Relaxed crystal structures

Lu2BiThO4 (P4/mmm), relaxed in r2SCAN:
{"group": "P4/mmm", "cell": {"a": 3.862, "c": 9.417}, "sites": [["Bi", "1a", 0, 0, 0], ["O", "4i", 0, 0.5, 0.3493], ["Th", "1b", 0, 0, 0.5], ["Lu", "2h", 0.5, 0.5, 0.2362]]}

RbCu4TeS2 (P4/mmm), relaxed in r2SCAN:
{"group": "P4/mmm", "cell": {"a": 3.871, "c": 10.42}, "sites": [["Rb", "1a", 0, 0, 0], ["Cu", "4i", 0, 0.5, 0.3172], ["Te", "1b", 0, 0, 0.5], ["S", "2h", 0.5, 0.5, 0.1992]]}

RbCu4PoS2 (P4/mmm), relaxed in r2SCAN:
{"group": "P4/mmm", "cell": {"a": 3.876, "c": 10.717}, "sites": [["Rb", "1a", 0, 0, 0], ["Cu", "4i", 0, 0.5, 0.3054], ["Po", "1b", 0, 0, 0.5], ["S", "2h", 0.5, 0.5, 0.1939]]}

La2BiThO4 (P4/mmm), relaxed in r2SCAN:
{"group": "P4/mmm", "cell": {"a": 4.014, "c": 9.991}, "sites": [["Bi", "1a", 0, 0, 0], ["O", "4i", 0, 0.5, 0.3617], ["Th", "1b", 0, 0, 0.5], ["La", "2h", 0.5, 0.5, 0.236]]}

RbCu4PoS2 (R-3m), relaxed in r2SCAN:
{"group": "R-3m", "cell": {"a": 3.915, "c": 36.994}, "sites": [["Po", "3a", 0, 0, 0], ["Rb", "3b", 0, 0, 0.5], ["S", "6c", 0, 0, 0.2311], ["Cu", "6c", 0, 0, 0.2902], ["Cu", "6c", 0, 0, 0.0881]]}

RbCu4PoS2 (P4mm), relaxed in r2SCAN:
{"group": "P4mm", "cell": {"a": 3.932, "c": 10.59}, "sites": [["Rb", "1a", 0, 0, 0], ["S", "1b", 0.5, 0.5, 0.1771], ["Cu", "2c", 0.5, 0, 0.2876], ["S", "1a", 0, 0, 0.4354], ["Cu", "2c", 0.5, 0, 0.5564], ["Po", "1b", 0.5, 0.5, 0.735]]}
